Relaxed structures from a DFT study of an N vacancy near the interface of Si3N4 on the polar faces of GaN

They can include metastable forms and reference structures, such as a clean host or a free molecule. Learned potentials proposed many of the starting structures, and made any amorphous part.

A reaction's end (Ga75H22N145Si50, charge +2), relaxed in HSE06:
292
Lattice="11.4786 0 0 -0.4415 11.4701 0 -0.2932 -0.2245 23.9293" pbc="T T T"
H 7.249 10.279 0.04
N 10.165 1.156 0.462
N 0.056 6.573 0.505
N 9.161 4.321 0.727
N 5.903 5.034 0.745
N 3.282 5.66 0.684
N 6.976 1.944 0.805
N 3.798 2.65 0.839
N 0.784 3.553 0.838
N 2.205 8.803 0.806
N 10.542 9.576 0.785
N 4.294 11.069 0.8
N 1.692 0.376 0.858
N 8.293 7.31 0.881
N 5.271 8.076 0.984
N 7.42 10.383 1.026
Ga 8.726 2.434 1.299
Ga 7.757 5.505 1.334
Ga 1.826 6.978 1.271
Ga 10.124 7.79 1.349
Ga 9.243 10.922 1.342
Ga 0.401 1.626 1.363
Ga 5.675 3.158 1.387
Ga 10.914 4.812 1.412
Ga 0.84 10.124 1.392
Ga 6.526 0.251 1.471
Ga 3.362 0.844 1.504
Ga 2.578 4.002 1.494
Ga 3.921 9.34 1.535
Ga 7.032 8.6 1.585
Ga 4.822 6.35 1.712
N 1.733 7.021 3.249
N 0.358 1.71 3.333
N 8.788 2.462 3.287
N 10.963 4.798 3.328
N 7.833 5.519 3.301
N 10.107 7.803 3.295
N 9.225 10.903 3.308
N 6.528 0.169 3.413
N 3.467 0.926 3.429
N 5.643 3.24 3.355
N 2.572 4.002 3.396
N 3.91 9.348 3.438
N 0.817 10.075 3.357
N 7.008 8.588 3.479
N 4.786 6.314 3.552
Ga 1.674 0.413 4.002
Ga 10.093 1.206 4.005
Ga 7.001 1.97 3.974
Ga 3.903 2.713 4.043
Ga 0.789 3.479 4
Ga 9.187 4.25 3.953
Ga -0.042 6.563 3.983
Ga 8.345 7.284 4.005
Ga 2.125 8.819 4.012
Ga 10.528 9.609 3.982
Ga 7.462 10.409 4.027
Ga 6.118 4.982 4.057
Ga 2.992 5.774 4.071
Ga 5.243 8.113 4.134
Ga 4.343 11.145 4.087
N 6.998 1.974 5.935
N 0.809 3.493 5.944
N 9.206 4.266 5.907
N -0.056 6.569 5.927
N 8.341 7.321 5.943
N 10.525 9.628 5.931
N 1.683 0.437 5.962
N 10.09 1.209 5.957
N 3.895 2.733 5.98
N 6.115 5.014 5.979
N 3.007 5.788 5.989
N 5.23 8.095 6.037
N 2.128 8.847 5.954
N 7.452 10.403 5.968
N 4.34 11.148 6.015
Ga 6.559 0.197 6.617
Ga 3.44 0.953 6.633
Ga 0.375 1.715 6.626
Ga 8.759 2.484 6.582
Ga 5.668 3.226 6.611
Ga 2.566 4 6.625
Ga 10.974 4.777 6.573
Ga 7.887 5.538 6.574
Ga 4.786 6.288 6.618
Ga 1.698 7.076 6.616
Ga 10.102 7.856 6.588
Ga 7.018 8.615 6.596
Ga 3.883 9.366 6.634
Ga 0.804 10.13 6.618
Ga 9.216 10.898 6.617
N 8.756 2.498 8.532
N 10.989 4.791 8.525
N 7.878 5.566 8.502
N 1.71 7.089 8.541
N 10.106 7.898 8.535
N 7.001 8.63 8.53
N 6.545 0.196 8.57
N 3.444 0.965 8.58
N 0.386 1.727 8.589
N 5.663 3.234 8.552
N 2.573 4.014 8.568
N 4.786 6.289 8.554
N 3.884 9.362 8.563
N 0.813 10.144 8.582
N 9.211 10.907 8.572
Ga 9.204 4.302 9.123
Ga -0.062 6.599 9.136
Ga 8.335 7.355 9.122
Ga 5.234 8.088 9.138
Ga 10.084 1.229 9.188
Ga 6.993 1.98 9.195
Ga 3.894 2.746 9.225
Ga 0.824 3.513 9.237
Ga 6.128 5.016 9.158
Ga 3.008 5.801 9.198
Ga 2.126 8.861 9.226
Ga 7.44 10.404 9.199
Ga 4.318 11.146 9.194
Ga 1.702 0.44 9.276
Ga 10.543 9.676 9.275
N 9.197 4.356 11.045
N 8.341 7.392 11.034
N 10.062 1.254 11.128
N 6.14 4.997 11.105
N 3.002 5.817 11.137
N -0.064 6.647 11.053
N 5.246 8.067 11.07
N 4.283 11.108 11.132
N 1.712 0.435 11.248
N 6.993 1.976 11.163
N 3.897 2.763 11.175
N 0.823 3.537 11.231
N 2.14 8.844 11.177
N 7.422 10.417 11.17
N 10.551 9.752 11.307
Ga 10.959 4.88 11.639
Ga 6.472 0.18 11.744
Ga 8.777 2.579 11.686
Ga 7.869 5.639 11.707
Ga 4.797 6.274 11.678
Ga 10.087 7.91 11.724
Ga 6.998 8.606 11.696
Ga 3.925 9.295 11.736
Ga 0.352 1.718 11.836
Ga 5.666 3.233 11.763
Ga 1.672 7.064 11.807
Ga 9.129 11.012 11.849
Ga 3.477 0.971 11.875
Ga 2.603 4.063 11.896
Ga 0.923 10.12 11.992
H 0.217 1.514 13.383
H 3.675 1.121 13.453
N 8.973 2.978 13.533
N 6.119 0.097 13.597
N 10.8 5.23 13.572
N 8.08 5.802 13.626
N 5.021 6.149 13.569
N 9.988 7.844 13.624
N 6.983 8.323 13.592
N 1.395 7.159 13.731
N 4.055 8.712 13.734
N 2.956 4.309 13.771
N 9.03 0.035 13.948
N 5.597 3.193 13.89
H -0.008 4.567 13.982
N 1.577 9.846 13.953
H 6.566 3.478 14.074
Si 9.161 4.603 14.054
Si 8.392 7.446 14.138
H 4.254 9.65 14.107
Si -0.224 6.865 14.244
Si 5.494 7.651 14.173
Si 4.545 4.712 14.315
H 0.48 2.667 14.417
Si 2.379 8.366 14.464
H 9.334 11.01 14.486
Si 5.683 1.438 14.628
Si 8.879 1.751 14.698
Si 6.977 11.241 14.655
N 0.583 3.408 15.113
Si 2.191 3.943 15.235
Si 0.926 10.634 15.248
N 7.315 1.446 15.333
N 1.569 0.839 15.533
N 9.221 4.341 15.718
N 10.702 10.69 15.657
N 3.419 2.794 15.835
N 8.454 7.904 15.848
N 10.135 1.862 15.901
N 5.69 7.706 15.888
N 4.743 0.625 15.996
N 4.651 4.955 16.037
N -0.401 6.814 15.997
N 6.607 10.254 15.984
Si 10.643 3.484 16.115
N 2.797 8.058 16.161
Si -0.064 0.836 16.276
Si 3.066 1.237 16.285
H 9.069 5.125 16.336
N 1.915 5.27 16.374
Si 7.028 8.64 16.433
Si 4.58 3.476 16.913
Si 9.799 7.62 16.864
Si 4.37 7.972 16.873
N 1.293 10.048 16.891
Si 5.266 10.925 16.947
Si 0.466 5.762 17.118
H 6.691 2.462 17.152
Si 3.393 5.45 17.163
Si -0.356 10.221 17.273
N 4.227 9.622 17.504
N 11.065 4.228 17.572
Si 2.504 9.179 17.59
N 5.98 2.88 17.766
N 2.668 1.362 17.94
H 6.743 6.21 17.851
N 10.309 8.935 17.909
N -0.131 0.328 17.996
N 9.384 6.47 18.057
N 4.029 6.734 18.075
N 3.52 4.034 18.163
N 7.036 8.806 18.156
N 6.728 0.19 18.264
H 2.066 0.643 18.311
H 8.905 2.043 18.297
N 0.598 6.716 18.582
Si 7.905 6.051 18.752
Si 2.799 2.727 18.947
Si 9.953 3.888 18.915
Si 7.307 10.385 18.909
N 9.608 2.194 19.019
N 8.213 4.382 18.976
Si 6.662 3.727 19.222
Si 10.552 6.52 19.323
N 2.107 8.835 19.333
Si 10.336 0.691 19.377
Si 5.787 1.134 19.427
N 8.939 10.683 19.461
Si 10.093 9.313 19.597
Si 4.236 6.227 19.745
Si 6.486 8.111 19.706
Si 1.599 7.252 19.918
N 4.063 2.18 20.037
N 1.438 3.015 19.995
N 5.387 4.796 20.006
N 10.816 4.932 20.034
N 4.491 11.244 20.089
N 2.543 5.833 20.245
N 7.507 6.858 20.235
N 9.899 7.783 20.279
N 4.885 7.852 20.28
N 6.614 9.721 20.346
N 6.471 2.458 20.384
N 2.127 0.292 20.497
Si 1.101 4.627 20.569
N -0.051 9.878 20.58
Si 1.69 10.022 20.589
Si 3.736 0.669 20.836
Si 5.006 3.368 20.92
Si 4.729 9.605 20.882
Si 1.094 1.565 21.017
N 10.955 0.921 21.065
H -0.404 10.701 21.077
H 9.777 5.474 21.371
Si 8.683 7.426 21.424
N 0.706 7.327 21.527
H 0.133 8.171 21.482
N 3.075 9.801 21.74
Si 7.229 10.058 21.94
N 8.352 0.227 22.18
N 9.588 6.021 22.244
N 0.744 4.766 22.28
N 8.197 8.73 22.341
N 4.164 3.643 22.405
N 4.06 0.896 22.49
Si 9.82 1.167 22.515
N 5.493 10.053 22.452
H 7.587 0.781 22.581
N 1.581 2.183 22.552
N 10.164 2.898 22.59
Si -0.125 6.208 22.643
H 4.614 6.206 22.595
Si 8.735 4.001 22.839
Si 0.341 3.287 23.047
Si 4.019 10.764 22.989
Si 3.268 2.27 23.069
Si 4.337 5.024 23.429
H 1.994 8.651 23.719
H 10.17 9.353 23.696
H 7.938 7.309 23.813
H 4.992 7.821 23.895
